Relaxed structures from a DFT study of Sn at the coincidence interface of Cu(111) with N-terminated TiN(111)

They can include metastable forms and reference structures, such as a clean host or a free molecule. Learned potentials proposed many of the starting structures, and made any amorphous part.

A periodic cell (Cu83N36SnTi27), relaxed in r2SCAN with the first 30 atoms held:
147
Lattice="7.5849 4.3791 0 -7.5849 4.3791 0 0 0 22.9093" pbc="T T T"
Ti -0.851 1.461 18.439
Ti -3.37 2.925 18.439
Ti 1.687 2.925 18.439
Ti -5.907 4.39 18.439
Ti -0.851 4.391 18.439
Ti 4.206 4.391 18.439
Ti -3.379 5.839 18.439
Ti 1.677 5.84 18.439
Ti -0.841 7.304 18.439
N -5.062 2.926 19.383
N -0.005 2.925 19.383
N 5.052 2.926 19.383
N -0.005 0.006 19.515
N -2.533 1.466 19.525
N 2.523 1.466 19.525
N -2.533 4.385 19.515
N 2.523 4.385 19.515
N -0.005 5.845 19.525
Cu -1.255 0.756 21.129
Cu -2.557 2.927 21.129
Cu 2.499 2.927 21.129
Cu -6.315 5.093 21.129
Cu -3.784 5.135 21.129
Cu -1.259 5.093 21.129
Cu 1.273 5.135 21.129
Cu 3.798 5.093 21.129
Cu -0.029 7.306 21.129
Cu -5.062 2.926 21.278
Cu -0.005 2.925 21.278
Cu 5.052 2.926 21.278
Cu -0.005 0.005 0.262
Cu -1.284 2.196 0.308
Cu 1.265 2.184 0.304
Cu 3.774 2.195 0.304
Cu -5.056 4.396 0.304
Cu -2.535 4.385 0.261
Cu -0.001 4.396 0.308
Cu 2.522 4.384 0.261
Cu 5.06 4.397 0.308
Cu -1.262 6.564 0.308
Cu 1.246 6.572 0.308
Cu 3.792 6.561 0.308
Cu -0.005 1.464 2.346
Cu -6.325 3.658 2.346
Cu -3.793 3.655 2.346
Cu 1.263 3.656 2.346
Cu 3.788 3.658 2.346
Cu -2.533 5.843 2.347
Cu -2.532 1.467 2.367
Cu 2.525 1.467 2.354
Cu -1.276 3.662 2.352
Cu 6.327 3.66 2.352
Cu -0.004 5.846 2.367
Cu 2.523 5.835 2.352
Cu -1.261 0.744 4.412
Cu 1.262 0.738 4.395
Cu -2.538 2.928 4.412
Cu -0.015 2.935 4.398
Cu 2.527 2.929 4.394
Cu 5.069 2.935 4.398
Cu -3.793 5.116 4.395
Cu -1.27 5.123 4.412
Cu 1.26 5.109 4.412
Cu 3.794 5.11 4.412
Cu 0.006 7.307 4.412
Cu 2.527 7.291 4.398
Cu 1.226 2.216 6.42
Cu 3.823 2.218 6.419
Cu -5.058 4.346 6.419
Cu -0.005 0.007 6.461
Cu -1.284 2.203 6.473
Cu -2.53 4.385 6.461
Cu -0.014 4.397 6.473
Cu 2.526 4.388 6.461
Cu 5.068 4.397 6.474
Cu -1.252 6.58 6.473
Cu 1.257 6.56 6.473
Cu 3.791 6.558 6.474
Cu -0.083 1.452 8.545
Cu -3.742 3.595 8.546
Cu 6.322 3.65 8.542
Cu -1.264 3.663 8.541
Cu 1.241 3.723 8.543
Cu 3.815 3.732 8.545
Cu -2.464 5.83 8.543
Cu 2.517 5.846 8.541
Cu 1.213 7.984 8.543
Cu -2.532 1.466 8.586
Sn 2.525 1.465 8.598
Cu -0.004 5.845 8.589
Cu -5.062 2.927 10.505
Cu -0.003 2.926 10.505
Cu 5.051 2.924 10.505
Cu -2.495 2.911 10.649
Cu 6.285 5.088 10.649
Cu 3.779 5.154 10.649
Cu 1.207 0.732 10.734
Cu 2.547 2.971 10.735
Cu -3.769 5.072 10.736
Cu -1.264 5.128 10.652
Cu 1.242 5.114 10.652
Cu 0.003 7.29 10.652
N -0.008 0.006 12.267
N -2.531 1.466 12.263
N 2.526 1.465 12.283
N -2.528 4.382 12.267
N 2.528 4.39 12.268
N -0.002 5.845 12.267
N -5.057 2.93 12.401
N 0.001 2.922 12.401
N 5.049 2.924 12.401
Ti -1.693 2.926 13.341
Ti 0.842 4.392 13.347
Ti 5.899 4.392 13.342
Ti -1.685 5.842 13.347
Ti 3.371 5.842 13.341
Ti 0.835 7.305 13.345
Ti 0.842 1.466 13.367
Ti 3.366 2.926 13.367
Ti -4.216 4.389 13.368
N -0.848 1.464 14.667
N -3.371 2.925 14.667
N 1.683 2.927 14.669
N -5.904 4.385 14.669
N -0.848 4.387 14.664
N 4.21 4.388 14.667
N -3.373 5.844 14.669
N 1.682 5.843 14.664
N -0.844 7.306 14.664
Ti -0.002 0.004 15.893
Ti -2.532 1.466 15.892
Ti 2.525 1.466 15.898
Ti -5.062 2.925 15.893
Ti -0.003 2.927 15.893
Ti 5.054 2.925 15.893
Ti -2.53 4.387 15.894
Ti 2.522 4.386 15.894
Ti -0.004 5.845 15.892
N 0.839 1.464 17.12
N -1.692 2.925 17.119
N 3.366 2.926 17.12
N -4.216 4.386 17.12
N 0.839 4.388 17.12
N 5.896 4.388 17.119
N -1.688 5.844 17.12
N 3.368 5.843 17.12
N 0.836 7.304 17.12

A periodic cell (Cu83N36SnTi27), relaxed in r2SCAN with the first 30 atoms held:
147
Lattice="7.5849 4.3791 0 -7.5849 4.3791 0 0 0 22.9093" pbc="T T T"
Ti -0.851 1.461 18.439
Ti -3.37 2.925 18.439
Ti 1.687 2.925 18.439
Ti -5.907 4.39 18.439
Ti -0.851 4.391 18.439
Ti 4.206 4.391 18.439
Ti -3.379 5.839 18.439
Ti 1.677 5.84 18.439
Ti -0.841 7.304 18.439
N -5.062 2.926 19.383
N -0.005 2.925 19.383
N 5.052 2.926 19.383
N -0.005 0.006 19.515
N -2.533 1.466 19.525
N 2.523 1.466 19.525
N -2.533 4.385 19.515
N 2.523 4.385 19.515
N -0.005 5.845 19.525
Cu -1.255 0.756 21.129
Cu -2.557 2.927 21.129
Cu 2.499 2.927 21.129
Cu -6.315 5.093 21.129
Cu -3.784 5.135 21.129
Cu -1.259 5.093 21.129
Cu 1.273 5.135 21.129
Cu 3.798 5.093 21.129
Cu -0.029 7.306 21.129
Cu -5.062 2.926 21.278
Cu -0.005 2.925 21.278
Cu 5.052 2.926 21.278
Cu -0.003 0.004 0.264
Cu -1.28 2.196 0.307
Cu 1.268 2.183 0.303
Cu 3.775 2.196 0.306
Cu -5.054 4.394 0.309
Cu -2.533 4.386 0.264
Cu 0.003 4.397 0.303
Cu 2.526 4.385 0.258
Cu 5.061 4.398 0.308
Cu -1.264 6.564 0.309
Cu 1.247 6.573 0.305
Cu 3.797 6.564 0.308
Cu 0.002 1.462 2.345
Cu -1.266 3.663 2.345
Cu 1.27 3.658 2.337
Cu 3.792 3.662 2.345
Cu 2.53 5.842 2.345
Cu -2.521 1.471 2.366
Cu 2.527 1.465 2.36
Cu -6.323 3.651 2.352
Cu -3.787 3.658 2.356
Cu 6.325 3.658 2.356
Cu -2.536 5.846 2.353
Cu -0.002 5.846 2.36
Cu -1.249 0.742 4.414
Cu -5.048 2.92 4.414
Cu -2.516 2.936 4.414
Cu 0.006 2.929 4.39
Cu 2.535 2.928 4.391
Cu 5.056 2.936 4.415
Cu -6.316 5.1 4.396
Cu -3.798 5.119 4.415
Cu -1.276 5.127 4.398
Cu 1.269 5.119 4.392
Cu 3.813 5.127 4.396
Cu 0 7.299 4.414
Cu 1.27 2.145 6.413
Cu -0.037 4.414 6.414
Cu 2.577 4.413 6.401
Cu -3.767 2.205 6.472
Cu -1.259 2.201 6.477
Cu 3.793 2.196 6.474
Cu -5.051 4.375 6.478
Cu -2.538 4.396 6.466
Cu 5.082 4.403 6.472
Cu -1.27 6.581 6.479
Cu 1.263 6.577 6.473
Cu 0.005 8.75 6.464
Cu -6.322 3.671 8.544
Cu -3.778 3.656 8.548
Sn 1.29 3.659 8.537
Cu 3.875 3.673 8.538
Cu -2.528 5.837 8.546
Cu 2.567 5.907 8.537
Cu -1.247 8.033 8.546
Cu -0.038 1.395 8.551
Cu -2.523 1.47 8.591
Cu -1.337 3.671 8.552
Cu -5.012 5.782 8.6
Cu -0.027 5.908 8.603
Cu -5.064 2.937 10.507
Cu -0.059 2.896 10.546
Cu -2.52 7.298 10.508
Cu 1.253 0.753 10.663
Cu -2.529 2.909 10.658
Cu 2.586 2.895 10.72
Cu -3.792 5.08 10.659
Cu -1.283 5.139 10.662
Cu 1.238 5.138 10.729
Cu 3.771 5.133 10.653
Cu 6.286 5.088 10.654
Cu 0.015 7.326 10.658
N -0.003 0.006 12.26
N -2.531 1.465 12.269
N 2.525 1.465 12.274
N -2.534 4.385 12.26
N 2.526 4.385 12.265
N -0.006 5.844 12.276
N -5.06 2.927 12.402
N -0.001 2.927 12.42
N 5.051 2.923 12.402
Ti -1.699 2.927 13.347
Ti -4.215 4.393 13.347
Ti 5.898 4.391 13.342
Ti -1.686 5.841 13.347
Ti 3.37 5.841 13.346
Ti 0.833 7.307 13.347
Ti 0.843 1.459 13.351
Ti 3.364 2.928 13.363
Ti 0.844 4.391 13.367
N -0.848 1.463 14.668
N -3.373 2.926 14.666
N 1.683 2.925 14.671
N -5.904 4.387 14.666
N -0.85 4.386 14.669
N 4.21 4.387 14.666
N -3.376 5.843 14.668
N 1.682 5.845 14.667
N -0.845 7.305 14.666
Ti -0.005 0.005 15.893
Ti -2.533 1.464 15.892
Ti 2.522 1.467 15.895
Ti -5.062 2.925 15.892
Ti -0.004 2.925 15.894
Ti 5.054 2.926 15.894
Ti -2.533 4.386 15.893
Ti 2.525 4.387 15.896
Ti -0.004 5.845 15.895
N 0.839 1.464 17.12
N -1.692 2.925 17.119
N 3.365 2.925 17.12
N -4.217 4.387 17.12
N 0.839 4.387 17.12
N 5.896 4.387 17.12
N -1.689 5.844 17.12
N 3.368 5.844 17.121
N 0.836 7.305 17.12

A periodic cell (Cu83N36SnTi27), relaxed in r2SCAN with the first 30 atoms held:
147
Lattice="7.5849 4.3791 0 -7.5849 4.3791 0 0 0 22.9093" pbc="T T T"
Ti -0.851 1.461 18.439
Ti -3.37 2.925 18.439
Ti 1.687 2.925 18.439
Ti -5.907 4.39 18.439
Ti -0.851 4.391 18.439
Ti 4.206 4.391 18.439
Ti -3.379 5.839 18.439
Ti 1.677 5.84 18.439
Ti -0.841 7.304 18.439
N -5.062 2.926 19.383
N -0.005 2.925 19.383
N 5.052 2.926 19.383
N -0.005 0.006 19.515
N -2.533 1.466 19.525
N 2.523 1.466 19.525
N -2.533 4.385 19.515
N 2.523 4.385 19.515
N -0.005 5.845 19.525
Cu -1.255 0.756 21.129
Cu -2.557 2.927 21.129
Cu 2.499 2.927 21.129
Cu -6.315 5.093 21.129
Cu -3.784 5.135 21.129
Cu -1.259 5.093 21.129
Cu 1.273 5.135 21.129
Cu 3.798 5.093 21.129
Cu -0.029 7.306 21.129
Cu -5.062 2.926 21.278
Cu -0.005 2.925 21.278
Cu 5.052 2.926 21.278
Cu -0.005 0.004 0.261
Cu -1.283 2.193 0.306
Cu 1.266 2.183 0.304
Cu 3.774 2.194 0.303
Cu -5.055 4.394 0.306
Cu -2.533 4.383 0.262
Cu 0.002 4.395 0.305
Cu 2.523 4.382 0.258
Cu 5.059 4.396 0.304
Cu -1.262 6.561 0.306
Cu 1.246 6.572 0.307
Cu 3.794 6.562 0.306
Cu -0.004 1.459 2.345
Cu -6.328 3.653 2.35
Cu -1.272 3.656 2.348
Cu 1.264 3.654 2.342
Cu 3.787 3.655 2.342
Cu 6.322 3.654 2.348
Cu -2.535 5.838 2.345
Cu 2.523 5.835 2.344
Cu -2.531 1.462 2.362
Cu 2.525 1.462 2.355
Cu -3.793 3.651 2.35
Cu -0.005 5.841 2.363
Cu -1.258 0.736 4.4
Cu 1.265 0.732 4.397
Cu -2.531 2.921 4.408
Cu 0 2.925 4.397
Cu 2.527 2.922 4.391
Cu 5.054 2.923 4.399
Cu -3.797 5.111 4.399
Cu -1.275 5.114 4.402
Cu 1.262 5.108 4.403
Cu 3.792 5.108 4.401
Cu -0.003 7.299 4.407
Cu 2.525 7.289 4.401
Cu 1.266 2.188 6.448
Cu 3.786 2.19 6.45
Cu -7.575 4.38 6.448
Cu -5.057 4.356 6.436
Cu -0.023 4.394 6.444
Cu 2.527 4.376 6.443
Cu 5.079 4.394 6.443
Cu -1.262 2.199 6.461
Cu -2.544 4.379 6.452
Cu -1.272 6.573 6.465
Cu 1.253 6.557 6.467
Cu 3.794 6.554 6.465
Cu 1.217 3.68 8.447
Cu -0.008 1.452 8.509
Cu -3.785 3.617 8.513
Cu -1.292 3.675 8.516
Cu 3.85 3.694 8.451
Cu -5.058 5.764 8.475
Cu -2.539 5.829 8.514
Cu 2.516 5.827 8.524
Cu -1.227 8.04 8.514
Cu 1.259 8.016 8.513
Cu -2.503 1.477 8.552
Cu -0.026 5.852 8.562
Cu -0.033 2.936 10.473
Cu -2.48 7.316 10.479
Cu 2.516 7.301 10.487
Cu -2.48 2.927 10.626
Sn 2.553 2.932 10.579
Cu -3.77 5.005 10.593
Cu -6.379 5.058 10.602
Cu -1.286 5.14 10.63
Cu 6.312 5.106 10.626
Cu 1.192 5.173 10.62
Cu 3.831 5.228 10.604
Cu -0.004 7.305 10.63
N -2.535 4.387 12.246
N -0.001 0.01 12.256
N -2.534 1.467 12.255
N 2.531 1.487 12.306
N 2.529 4.371 12.3
N -0.001 5.843 12.266
N -5.056 2.929 12.392
N 0.012 2.927 12.39
N 5.028 2.927 12.401
Ti -1.69 2.929 13.331
Ti -4.212 4.391 13.348
Ti 5.897 4.39 13.323
Ti -1.687 5.847 13.326
Ti 3.372 5.848 13.348
Ti 0.835 7.308 13.331
Ti 0.835 1.463 13.364
Ti 0.835 4.394 13.37
Ti 3.387 2.928 13.483
N -0.852 1.466 14.66
N -3.368 2.928 14.658
N 1.672 2.927 14.687
N -5.903 4.386 14.664
N -0.852 4.387 14.66
N 4.217 4.398 14.677
N -3.367 5.836 14.677
N 1.683 5.848 14.664
N -0.844 7.306 14.659
Ti -0.001 0.006 15.886
Ti 2.52 1.465 15.908
Ti -5.065 2.927 15.887
Ti -0.001 2.927 15.894
Ti 5.059 2.927 15.902
Ti -2.533 4.393 15.885
Ti 2.52 4.389 15.908
Ti -0.002 5.847 15.888
Ti 5.051 5.84 15.885
N 0.836 1.463 17.122
N -1.693 2.926 17.116
N 3.366 2.926 17.124
N -4.216 4.385 17.12
N 0.836 4.39 17.122
N 5.898 4.39 17.121
N -1.687 5.843 17.121
N 3.369 5.848 17.121
N 0.836 7.306 17.118

A periodic cell (Cu83N36SnTi27), relaxed in r2SCAN with the first 30 atoms held:
147
Lattice="7.5849 4.3791 0 -7.5849 4.3791 0 0 0 22.9093" pbc="T T T"
Ti -0.851 1.461 18.439
Ti -3.37 2.925 18.439
Ti 1.687 2.925 18.439
Ti -5.907 4.39 18.439
Ti -0.851 4.391 18.439
Ti 4.206 4.391 18.439
Ti -3.379 5.839 18.439
Ti 1.677 5.84 18.439
Ti -0.841 7.304 18.439
N -5.062 2.926 19.383
N -0.005 2.925 19.383
N 5.052 2.926 19.383
N -0.005 0.006 19.515
N -2.533 1.466 19.525
N 2.523 1.466 19.525
N -2.533 4.385 19.515
N 2.523 4.385 19.515
N -0.005 5.845 19.525
Cu -1.255 0.756 21.129
Cu -2.557 2.927 21.129
Cu 2.499 2.927 21.129
Cu -6.315 5.093 21.129
Cu -3.784 5.135 21.129
Cu -1.259 5.093 21.129
Cu 1.273 5.135 21.129
Cu 3.798 5.093 21.129
Cu -0.029 7.306 21.129
Cu -5.062 2.926 21.278
Cu -0.005 2.925 21.278
Cu 5.052 2.926 21.278
Cu -0.005 0.005 0.26
Cu -1.282 2.195 0.302
Cu 1.266 2.184 0.302
Cu 3.775 2.196 0.307
Cu -5.054 4.396 0.307
Cu -2.534 4.385 0.26
Cu 0.002 4.397 0.302
Cu 2.525 4.385 0.26
Cu 5.059 4.397 0.307
Cu -1.263 6.564 0.307
Cu 1.247 6.575 0.307
Cu 3.794 6.564 0.307
Cu -0.004 1.461 2.338
Cu -1.272 3.661 2.338
Cu 1.267 3.659 2.337
Cu 3.789 3.661 2.35
Cu 2.526 5.843 2.35
Cu -2.529 1.469 2.358
Cu 2.523 1.468 2.358
Cu -6.327 3.656 2.35
Cu -3.793 3.659 2.35
Cu 6.322 3.655 2.35
Cu -2.535 5.843 2.35
Cu -0.003 5.843 2.357
Cu -1.259 0.738 4.396
Cu 1.259 0.738 4.398
Cu -5.057 2.928 4.413
Cu -2.527 2.932 4.397
Cu 0 2.929 4.382
Cu 2.526 2.933 4.396
Cu 5.056 2.928 4.413
Cu -3.806 5.125 4.403
Cu -1.268 5.113 4.396
Cu 1.266 5.115 4.397
Cu 3.804 5.126 4.402
Cu -0.001 7.293 4.403
Cu -1.265 2.2 6.443
Cu 1.263 2.197 6.442
Cu -2.563 4.406 6.426
Cu 0 4.388 6.442
Cu 2.561 4.408 6.425
Cu -0.001 8.728 6.426
Cu -3.78 2.21 6.471
Cu 3.774 2.212 6.468
Cu -5.075 4.394 6.471
Cu 5.078 4.396 6.468
Cu -1.27 6.555 6.468
Cu 1.265 6.56 6.471
Cu -0.005 1.366 8.418
Cu -1.35 3.717 8.418
Cu 1.358 3.706 8.418
Cu -3.81 3.675 8.53
Cu 3.824 3.692 8.52
Cu -2.572 5.859 8.521
Cu 2.552 5.857 8.529
Cu -1.249 7.994 8.52
Cu 1.261 8.014 8.529
Cu -2.524 1.476 8.564
Cu 2.521 1.468 8.565
Cu 0.005 5.842 8.565
Sn 0.001 2.93 10.405
Cu -5.057 2.929 10.496
Cu 5.057 2.929 10.49
Cu -2.571 2.936 10.64
Cu 2.617 2.94 10.602
Cu 6.288 5.036 10.602
Cu -6.304 5.078 10.64
Cu -3.817 5.106 10.646
Cu 3.797 5.147 10.646
Cu -1.317 5.19 10.603
Cu 1.293 5.153 10.641
Cu 0.023 7.292 10.647
N -0.001 0.012 12.262
N -2.527 1.474 12.267
N 2.518 1.467 12.268
N -2.527 4.382 12.262
N 2.521 4.384 12.262
N 0.002 5.838 12.268
N -5.06 2.926 12.397
N 5.054 2.926 12.392
N -0.002 2.927 12.47
Ti 3.359 2.927 13.331
Ti -4.214 4.392 13.342
Ti 5.901 4.396 13.331
Ti -1.684 5.839 13.33
Ti 3.371 5.842 13.341
Ti 0.835 7.306 13.343
Ti 0.855 1.441 13.395
Ti -1.718 2.927 13.395
Ti 0.855 4.414 13.395
N -0.849 1.461 14.674
N -3.379 2.926 14.669
N 1.689 2.926 14.675
N -5.9 4.382 14.669
N -0.849 4.392 14.674
N 4.209 4.387 14.663
N -3.375 5.844 14.663
N 1.685 5.85 14.669
N -0.844 7.306 14.663
Ti -0.007 0.007 15.896
Ti -2.53 1.464 15.895
Ti 2.526 1.468 15.896
Ti -5.06 2.926 15.886
Ti -0.004 2.926 15.902
Ti 5.053 2.926 15.887
Ti -2.53 4.388 15.895
Ti 2.527 4.384 15.895
Ti -0.007 5.845 15.896
N 0.84 1.464 17.121
N -1.693 2.926 17.121
N 3.367 2.926 17.119
N -4.216 4.388 17.121
N 0.84 4.388 17.121
N 5.895 4.386 17.12
N -1.69 5.846 17.12
N 3.368 5.843 17.121
N 0.835 7.305 17.121

A slab (Cu84N36SnTi27), relaxed in r2SCAN with the first 30 atoms held:
148
Lattice="7.5849 4.3791 0 -7.5849 4.3791 0 0 0 34.14" pbc="T T F"
Ti -0.851 1.46 12.562
Ti -3.37 2.925 12.562
Ti 1.687 2.925 12.562
Ti -5.908 4.39 12.562
Ti -0.851 4.39 12.562
Ti 4.206 4.39 12.562
Ti -3.38 5.839 12.562
Ti 1.677 5.839 12.562
Ti -0.842 7.304 12.562
N -5.062 2.925 13.506
N -0.005 2.925 13.506
N 5.052 2.925 13.506
N -0.005 0.006 13.638
N -2.534 1.465 13.649
N 2.523 1.465 13.649
N -2.534 4.385 13.638
N 2.523 4.385 13.638
N -0.005 5.844 13.649
Cu -1.256 0.756 15.253
Cu -2.558 2.927 15.253
Cu 2.499 2.927 15.253
Cu -6.316 5.093 15.253
Cu -3.784 5.134 15.253
Cu -1.259 5.093 15.253
Cu 1.273 5.135 15.253
Cu 3.798 5.093 15.253
Cu -0.029 7.306 15.253
Cu -5.062 2.925 15.401
Cu -0.005 2.925 15.401
Cu 5.052 2.925 15.401
Sn 1.681 2.925 4.916
N 2.494 1.517 6.449
N 0.054 2.925 6.449
N 2.494 4.333 6.449
N 0.007 0.025 6.519
N -2.535 1.468 6.478
N -5.058 2.925 6.479
N 5.029 2.925 6.519
N -2.535 4.382 6.478
N 0.007 5.824 6.518
Ti -1.696 2.924 7.301
Ti -4.216 4.38 7.302
Ti 5.894 4.386 7.338
Ti -1.691 5.843 7.338
Ti 3.369 5.849 7.302
Ti 0.84 7.304 7.338
Ti 0.817 1.428 7.444
Ti 3.409 2.924 7.445
Ti 0.817 4.421 7.444
N -0.848 1.471 8.807
N -3.375 2.925 8.777
N 1.682 2.925 8.847
N -5.899 4.389 8.807
N -0.848 4.379 8.807
N 4.202 4.389 8.807
N -3.383 5.84 8.807
N 1.686 5.84 8.807
N -0.847 7.304 8.821
Ti -2.532 1.463 9.993
Ti 2.524 1.464 10.024
Ti -5.063 2.924 9.994
Ti -0.005 2.924 10.025
Ti 5.061 2.924 10.017
Ti -2.533 4.385 9.993
Ti 2.524 4.385 10.024
Ti 7.576 4.376 10.016
Ti -0.009 5.852 10.017
N 0.837 1.463 11.242
N -1.694 2.924 11.233
N 3.369 2.924 11.242
N -4.216 4.38 11.233
N 0.836 4.386 11.242
N 5.893 4.386 11.238
N -1.692 5.841 11.238
N 3.369 5.848 11.233
N 0.841 7.303 11.238
Cu -0.005 0.005 17.307
Cu -2.533 4.384 17.307
Cu 2.523 4.384 17.307
Cu -1.282 2.195 17.353
Cu 1.265 2.184 17.353
Cu 3.775 2.195 17.353
Cu -5.054 4.395 17.353
Cu 0.002 4.395 17.353
Cu 5.059 4.395 17.353
Cu -1.263 6.563 17.353
Cu 1.246 6.575 17.353
Cu 3.793 6.563 17.353
Cu -2.534 1.464 19.422
Cu -0.007 1.46 19.407
Cu 2.523 1.464 19.422
Cu -6.329 3.657 19.407
Cu -3.793 3.655 19.407
Cu -1.273 3.657 19.407
Cu 1.264 3.655 19.407
Cu 3.784 3.657 19.407
Cu 6.32 3.655 19.407
Cu -2.535 5.839 19.407
Cu -0.006 5.844 19.422
Cu 2.521 5.839 19.407
Cu -1.267 0.734 21.479
Cu 1.259 0.734 21.479
Cu -5.06 2.924 21.47
Cu -2.532 2.925 21.479
Cu -0.004 2.925 21.47
Cu 2.525 2.925 21.479
Cu 5.053 2.924 21.47
Cu -3.796 5.113 21.479
Cu -1.269 5.113 21.479
Cu 1.261 5.113 21.479
Cu 3.787 5.113 21.479
Cu -0.004 7.304 21.479
Cu -0.005 0.004 23.543
Cu -3.797 2.194 23.541
Cu -1.268 2.194 23.541
Cu 1.259 2.194 23.541
Cu 3.789 2.194 23.541
Cu -5.061 4.383 23.541
Cu -2.533 4.383 23.543
Cu -0.004 4.383 23.541
Cu 2.524 4.383 23.543
Cu 5.052 4.383 23.541
Cu -1.269 6.573 23.541
Cu 1.261 6.574 23.541
Cu -2.53 1.465 25.6
Cu -0.002 1.465 25.601
Cu 2.527 1.465 25.6
Cu -6.322 3.655 25.602
Cu -3.794 3.655 25.602
Cu -1.266 3.655 25.602
Cu 1.262 3.655 25.602
Cu 3.791 3.655 25.602
Cu 6.319 3.655 25.602
Cu -2.53 5.844 25.601
Cu -0.002 5.845 25.601
Cu 2.527 5.844 25.601
Cu -1.268 0.734 27.642
Cu 1.261 0.734 27.642
Cu -5.06 2.924 27.642
Cu -2.532 2.924 27.642
Cu -0.003 2.924 27.642
Cu 2.525 2.924 27.642
Cu 5.053 2.924 27.642
Cu -3.796 5.113 27.642
Cu -1.268 5.113 27.642
Cu 1.261 5.113 27.642
Cu 3.789 5.113 27.642
Cu -0.003 7.303 27.642

A slab (Cu84N36SnTi27), relaxed in r2SCAN with the first 30 atoms held:
148
Lattice="7.5849 4.3791 0 -7.5849 4.3791 0 0 0 34.14" pbc="T T F"
Ti -0.851 1.46 12.562
Ti -3.37 2.925 12.562
Ti 1.687 2.925 12.562
Ti -5.908 4.39 12.562
Ti -0.851 4.39 12.562
Ti 4.206 4.39 12.562
Ti -3.38 5.839 12.562
Ti 1.677 5.839 12.562
Ti -0.842 7.304 12.562
N -5.062 2.925 13.506
N -0.005 2.925 13.506
N 5.052 2.925 13.506
N -0.005 0.006 13.638
N -2.534 1.465 13.649
N 2.523 1.465 13.649
N -2.534 4.385 13.638
N 2.523 4.385 13.638
N -0.005 5.844 13.649
Cu -1.256 0.756 15.253
Cu -2.558 2.927 15.253
Cu 2.499 2.927 15.253
Cu -6.316 5.093 15.253
Cu -3.784 5.134 15.253
Cu -1.259 5.093 15.253
Cu 1.273 5.135 15.253
Cu 3.798 5.093 15.253
Cu -0.029 7.306 15.253
Cu -5.062 2.925 15.401
Cu -0.005 2.925 15.401
Cu 5.052 2.925 15.401
Sn 0.838 1.464 4.898
N 0.038 0.079 6.464
N -2.525 1.465 6.483
N 2.438 1.465 6.464
N -5.065 2.931 6.484
N 0.038 2.851 6.464
N 5.047 2.932 6.484
N -2.538 4.377 6.484
N 2.519 4.378 6.483
N 0.004 5.844 6.484
Ti -1.698 2.923 7.317
Ti 3.369 2.931 7.317
Ti -4.216 4.377 7.318
Ti 0.843 4.39 7.317
Ti 5.887 4.386 7.318
Ti -1.69 5.844 7.317
Ti 3.366 5.844 7.327
Ti 0.843 7.298 7.318
Ti 0.838 1.465 7.657
N -0.856 1.464 8.834
N -3.374 2.926 8.799
N 1.685 2.931 8.834
N -5.901 4.379 8.835
N -0.844 4.378 8.802
N 4.209 4.384 8.799
N -3.386 5.843 8.802
N 1.679 5.843 8.799
N -0.843 7.312 8.802
Ti -2.526 1.465 9.998
Ti -5.065 2.931 9.999
Ti -0.014 2.941 10.04
Ti 5.055 2.919 9.99
Ti -2.53 4.389 9.989
Ti 2.52 4.378 9.997
Ti -5.041 5.843 10.041
Ti -0.01 5.843 9.989
Ti -0.015 8.745 10.04
N 0.838 1.465 11.247
N -1.697 2.926 11.24
N 3.372 2.93 11.239
N -4.213 4.377 11.24
N 0.84 4.391 11.24
N 5.886 4.383 11.24
N -1.69 5.844 11.23
N 3.367 5.844 11.232
N 0.841 7.295 11.239
Cu -0.005 0.005 17.306
Cu -2.533 4.384 17.307
Cu 2.523 4.384 17.307
Cu -1.282 2.195 17.353
Cu 1.265 2.184 17.353
Cu 3.775 2.195 17.353
Cu -5.054 4.395 17.353
Cu 0.002 4.395 17.353
Cu 5.059 4.395 17.353
Cu -1.263 6.563 17.353
Cu 1.246 6.575 17.353
Cu 3.793 6.563 17.353
Cu -2.534 1.464 19.422
Cu -0.007 1.459 19.407
Cu 2.523 1.464 19.422
Cu -6.33 3.657 19.407
Cu -3.793 3.655 19.407
Cu -1.273 3.657 19.407
Cu 1.263 3.655 19.407
Cu 3.784 3.657 19.407
Cu 6.32 3.655 19.407
Cu -2.535 5.838 19.407
Cu -0.006 5.844 19.422
Cu 2.521 5.839 19.407
Cu -1.268 0.734 21.478
Cu 1.259 0.734 21.479
Cu -5.06 2.924 21.469
Cu -2.532 2.925 21.478
Cu -0.004 2.924 21.469
Cu 2.524 2.925 21.478
Cu 5.053 2.924 21.469
Cu -3.796 5.113 21.478
Cu -1.269 5.113 21.479
Cu 1.261 5.113 21.478
Cu 3.787 5.113 21.479
Cu -0.004 7.304 21.478
Cu -0.005 0.004 23.542
Cu -3.798 2.194 23.541
Cu -1.268 2.194 23.541
Cu 1.259 2.194 23.541
Cu 3.789 2.194 23.54
Cu -5.061 4.383 23.541
Cu -2.533 4.383 23.542
Cu -0.004 4.383 23.541
Cu 2.524 4.383 23.542
Cu 5.052 4.383 23.541
Cu -1.269 6.573 23.541
Cu 1.26 6.573 23.541
Cu -2.53 1.465 25.599
Cu -0.002 1.465 25.6
Cu 2.527 1.466 25.599
Cu -6.323 3.655 25.601
Cu -3.794 3.655 25.601
Cu -1.266 3.655 25.601
Cu 1.262 3.655 25.601
Cu 3.791 3.655 25.601
Cu 6.319 3.655 25.601
Cu -2.53 5.844 25.6
Cu -0.002 5.845 25.599
Cu 2.526 5.844 25.6
Cu -1.268 0.734 27.641
Cu 1.261 0.734 27.641
Cu -5.06 2.924 27.641
Cu -2.532 2.924 27.641
Cu -0.003 2.924 27.641
Cu 2.525 2.924 27.641
Cu 5.053 2.924 27.641
Cu -3.796 5.113 27.641
Cu -1.268 5.113 27.641
Cu 1.261 5.114 27.641
Cu 3.789 5.113 27.641
Cu -0.003 7.303 27.641
